Relaxed structures: Pnma GdAlO3(100) on P4/nmm LaOF(100)

2 cells of GdAlO3(100) on 3 of LaOF(100), with [010] along [011]; the film is strained by −3.9% and −4.8% in the plane and +4.3% along its normal. The learned potential PET-MAD placed the film on the substrate, for up to three pairs of terminations. DFT then relaxed up to 6 Å on each side of the interface, with the rest of the substrate held and the rest of the film rigid, and the same atoms of each slab alone.

The interface (28 Al, 27 F, 28 Gd, 27 La and 111 O atoms), relaxed in r2SCAN+rVV10:
221
Lattice="4.0587 5.7971 0 -8.1174 5.7971 0 0 0 50.4" pbc="T T F"
O 0.004 0.122 6.771
F 0.007 2.889 6.843
O -4.055 5.92 6.771
O 0.004 5.92 6.771
F -4.052 8.686 6.843
F 0.006 8.686 6.843
La -6.089 7.093 6.86
La -2.03 7.093 6.86
La 2.029 7.093 6.86
La -4.059 4.572 8.7
La -0.001 4.572 8.7
La -4.059 10.369 8.7
F -2.029 2.913 8.791
F 2.03 2.913 8.791
O -6.089 5.85 8.768
O -2.031 5.85 8.768
O 2.028 5.85 8.768
F -2.029 8.71 8.791
F -4.058 2.899 10.823
F 0 2.899 10.823
O -4.059 5.788 10.817
O 0 5.788 10.817
F -4.058 8.696 10.823
O -4.059 11.585 10.817
La -6.09 7.045 10.856
La -2.031 7.045 10.856
La 2.028 7.046 10.856
F -2.029 2.899 12.859
F 2.029 2.899 12.859
La -4.059 4.543 12.859
La 0 4.543 12.859
O -6.088 5.797 12.859
O -2.029 5.797 12.859
O 2.029 5.797 12.859
F -2.029 8.696 12.859
La -4.059 10.34 12.859
O 0 0 14.888
F -4.059 2.899 14.888
F 0 2.899 14.888
O -4.059 5.797 14.888
O 0 5.797 14.888
La -6.088 7.052 14.888
La -2.029 7.052 14.888
La 2.029 7.052 14.888
F -4.059 8.696 14.888
F -2.029 2.899 16.917
F 2.029 2.899 16.917
La -4.059 4.543 16.917
La 0 4.543 16.917
O -6.088 5.797 16.917
O -2.029 5.797 16.917
O 2.029 5.797 16.917
F -2.029 8.696 16.917
La -4.059 10.34 16.917
F -4.055 2.895 18.91
F -0.022 2.896 18.93
O -8.098 5.792 18.932
O 0.017 5.806 18.948
La -6.098 7.063 18.928
La 2.041 7.065 18.922
O -4.096 5.798 18.973
La -2.03 7.046 18.955
F -4.019 8.717 18.991
F 2.052 2.955 20.888
F -2.139 2.924 21
La -4.122 4.55 21.025
La 0.044 4.562 20.99
O -2.077 5.744 20.96
O -6.161 5.849 21.037
O 2.155 5.862 20.978
F -1.888 8.623 20.991
La -4.054 10.367 21.034
F -3.951 8.537 22.616
O 0.066 6.05 22.674
F 0.057 2.829 22.789
La -2.057 6.896 22.942
La -5.954 7.18 22.93
La 1.987 7.192 22.893
O -4.092 5.801 22.98
O 3.89 5.912 23.363
F -0.362 8.751 23.463
O -2.189 3.786 25.255
O -0.436 6.543 25.319
O -6.2 6.736 25.277
O -4.422 9.232 25.304
Gd -4.058 11.38 25.513
Gd -0.065 8.679 25.67
O 2.035 7.09 25.786
O 0.333 4.011 25.977
O -3.635 6.832 25.982
O -2.077 10.059 26.051
Al -1.031 2.845 26.269
Al 0.899 5.699 26.272
Al -5.079 5.795 26.335
Al -3.159 8.539 26.367
Gd -1.946 5.578 26.59
Gd -6.066 8.575 26.598
O 0.024 1.668 27.306
O 2.382 5.049 27.324
O -4.019 4.587 27.375
O -1.683 7.948 27.403
O -1.658 3.508 27.891
O 0.102 6.046 27.898
O -5.7 6.468 27.913
O -3.993 8.919 27.94
Gd 2.177 7.014 28.607
Gd -1.916 9.945 28.63
O 1.739 2.979 28.912
O -2.269 5.839 28.919
Al -3.018 4.189 29.009
Al -7.08 7.108 28.995
Al -0.98 7.119 28.996
Al -5.052 10.01 29.006
O 0.353 8.326 29.123
O -3.734 11.246 29.106
Gd -0.048 4.266 29.395
Gd -4.071 7.139 29.4
O -0.336 1.931 30.144
O 2.032 5.311 30.144
O -4.388 4.827 30.15
O -2.022 8.207 30.151
O -6.076 6.75 30.646
O -4.386 9.175 30.647
O -2.018 3.851 30.655
O -0.326 6.275 30.65
Gd -0.037 8.602 31.427
Gd -4.096 11.501 31.427
O 0.373 3.97 31.669
O -3.686 6.869 31.669
Al -0.985 2.755 31.782
Al -5.044 5.654 31.782
Al 1.044 5.654 31.782
Al -3.014 8.553 31.782
O 1.715 7.338 31.895
O -2.343 10.236 31.895
Gd -1.933 5.606 32.135
Gd -5.991 8.504 32.135
O 0.066 1.649 32.906
O -3.993 4.547 32.906
O 2.446 5.026 32.91
O -1.612 7.925 32.91
O -1.613 3.577 33.404
O 0.066 5.995 33.409
O -5.672 6.476 33.404
O -3.993 8.893 33.409
Gd 2.126 7.054 34.182
Gd -1.932 9.953 34.182
O 1.716 2.99 34.42
O -2.343 5.889 34.42
Al -3.014 4.204 34.533
Al -7.073 7.103 34.533
Al -0.984 7.103 34.532
Al -5.043 10.002 34.532
O 0.373 8.318 34.647
O -3.685 11.216 34.647
Gd -0.038 4.254 34.889
Gd -4.096 7.153 34.889
O -0.356 1.934 35.664
O -4.415 4.832 35.664
O 2.024 5.312 35.659
O -2.035 8.21 35.659
O -2.036 3.864 36.162
O -0.356 6.281 36.156
O -6.095 6.762 36.162
O -4.415 9.18 36.156
Gd -0.037 8.602 36.932
Gd -4.096 11.501 36.932
O 0.373 3.97 37.174
O -3.686 6.869 37.174
Al -0.985 2.755 37.287
Al -5.044 5.654 37.287
Al 1.044 5.654 37.288
Al -3.014 8.553 37.288
O 1.715 7.338 37.4
O -2.343 10.236 37.4
Gd -1.933 5.606 37.64
Gd -5.991 8.504 37.64
O 0.059 1.629 38.387
O -4 4.528 38.387
O 2.447 5.034 38.39
O -1.611 7.933 38.39
O -1.618 3.586 38.904
O 0.056 5.978 38.908
O -5.677 6.484 38.904
O -4.003 8.877 38.908
Gd 2.119 7.056 39.642
Gd -1.94 9.954 39.642
O 1.725 2.991 39.913
O -2.333 5.889 39.913
Al -3.01 4.194 40.038
Al -7.069 7.093 40.038
Al -0.975 7.102 40.038
Al -5.033 10.001 40.038
O 0.363 8.316 40.162
O -3.696 11.214 40.162
Gd -0.067 4.274 40.405
Gd -4.126 7.173 40.405
O -0.345 1.959 41.093
O -4.404 4.858 41.093
O 2.001 5.302 41.093
O -2.057 8.201 41.093
O -2.007 3.85 41.655
O -0.317 6.261 41.655
O -6.065 6.748 41.655
O -4.376 9.16 41.655
Gd 0.017 8.571 42.501
Gd -4.041 11.47 42.501
Al -0.918 2.619 42.7
Al -4.976 5.518 42.7
Al 1.194 5.637 42.7
Al -2.865 8.535 42.7
O 0.092 4.159 42.973
O -3.967 7.057 42.973
O 1.733 7.334 43.025
O -2.326 10.233 43.025
Gd -1.964 5.643 43.183
Gd -6.023 8.541 43.183
O 0.295 1.693 43.692
O -3.764 4.592 43.692
O 2.466 4.801 43.696
O -1.592 7.7 43.696

The strained slab of Pnma GdAlO3(100) alone (28 Al, 28 Gd and 84 O atoms), relaxed in r2SCAN+rVV10:
140
Lattice="4.0587 5.7971 0 -8.1174 5.7971 0 0 0 32" pbc="T T F"
O -2.238 3.796 6.772
O -0.341 6.505 6.767
O -6.297 6.694 6.772
O -4.4 9.403 6.767
Gd -0.03 8.593 7.242
Gd -4.088 11.491 7.242
O 0.349 3.988 7.464
O -3.71 6.887 7.464
O 2.049 7.119 7.468
O -2.009 10.018 7.469
Al -1.047 2.888 7.783
Al 0.908 5.678 7.781
Al -5.105 5.786 7.783
Al -3.15 8.577 7.781
Gd -1.969 5.635 7.992
Gd -6.028 8.533 7.992
O 0.046 1.69 8.846
O -4.013 4.588 8.846
O 2.389 5.038 8.847
O -1.669 7.937 8.847
O -1.647 3.541 9.38
O 0.096 6.039 9.378
O -5.706 6.439 9.38
O -3.962 8.938 9.378
Gd 2.167 7.033 10.104
Gd -1.892 9.932 10.104
O 1.777 2.964 10.366
O -2.282 5.862 10.366
Al -3.007 4.212 10.471
Al -7.065 7.11 10.471
Al -0.98 7.106 10.47
Al -5.039 10.005 10.47
O 0.343 8.341 10.571
O -3.716 11.239 10.571
Gd -0.018 4.252 10.856
Gd -4.077 7.151 10.856
O -0.318 1.932 11.623
O -4.377 4.831 11.623
O 2.046 5.307 11.618
O -2.013 8.205 11.618
O -2.008 3.852 12.116
O -0.314 6.275 12.111
O -6.066 6.751 12.116
O -4.372 9.174 12.111
Gd -0.027 8.604 12.893
Gd -4.085 11.502 12.893
O 0.383 3.971 13.135
O -3.676 6.87 13.135
Al -0.975 2.757 13.248
Al -5.033 5.655 13.248
Al 1.055 5.655 13.248
Al -3.004 8.554 13.248
O 1.726 7.339 13.361
O -2.333 10.238 13.361
Gd -1.922 5.607 13.601
Gd -5.981 8.505 13.601
O 0.076 1.65 14.372
O -3.983 4.548 14.372
O 2.457 5.027 14.376
O -1.602 7.926 14.376
O -1.602 3.579 14.87
O 0.076 5.996 14.875
O -5.661 6.477 14.87
O -3.982 8.895 14.875
Gd 2.137 7.055 15.648
Gd -1.922 9.954 15.648
O 1.726 2.991 15.886
O -2.332 5.89 15.886
Al -3.004 4.206 15.999
Al -7.062 7.104 15.999
Al -0.974 7.104 15.998
Al -5.033 10.003 15.998
O 0.384 8.319 16.113
O -3.675 11.218 16.113
Gd -0.027 4.255 16.355
Gd -4.086 7.154 16.355
O -0.346 1.935 17.13
O -4.405 4.833 17.13
O 2.034 5.313 17.125
O -2.025 8.212 17.125
O -2.026 3.865 17.628
O -0.346 6.282 17.622
O -6.085 6.763 17.628
O -4.405 9.181 17.622
Gd -0.027 8.604 18.398
Gd -4.085 11.502 18.398
O 0.383 3.971 18.64
O -3.676 6.87 18.64
Al -0.975 2.757 18.753
Al -5.033 5.655 18.753
Al 1.055 5.655 18.753
Al -3.004 8.554 18.753
O 1.726 7.339 18.866
O -2.333 10.238 18.866
Gd -1.922 5.607 19.106
Gd -5.981 8.505 19.106
O 0.069 1.631 19.853
O -3.99 4.529 19.853
O 2.458 5.035 19.856
O -1.601 7.934 19.856
O -1.608 3.587 20.37
O 0.066 5.979 20.374
O -5.667 6.486 20.37
O -3.992 8.878 20.374
Gd 2.129 7.057 21.108
Gd -1.93 9.956 21.108
O 1.736 2.992 21.379
O -2.323 5.89 21.379
Al -3 4.195 21.504
Al -7.059 7.094 21.504
Al -0.964 7.103 21.504
Al -5.023 10.002 21.504
O 0.374 8.317 21.628
O -3.685 11.216 21.628
Gd -0.057 4.275 21.871
Gd -4.116 7.174 21.871
O -0.335 1.96 22.559
O -4.393 4.859 22.559
O 2.012 5.303 22.559
O -2.047 8.202 22.559
O -1.996 3.851 23.121
O -0.306 6.262 23.121
O -6.055 6.75 23.121
O -4.365 9.161 23.121
Gd 0.028 8.572 23.967
Gd -4.031 11.471 23.967
Al -0.907 2.62 24.166
Al -4.966 5.519 24.166
Al 1.204 5.638 24.166
Al -2.855 8.537 24.166
O 0.102 4.16 24.439
O -3.956 7.059 24.439
O 1.743 7.335 24.491
O -2.316 10.234 24.491
Gd -1.954 5.644 24.649
Gd -6.013 8.542 24.649
O 0.305 1.694 25.158
O -3.754 4.593 25.158
O 2.477 4.802 25.163
O -1.582 7.701 25.163
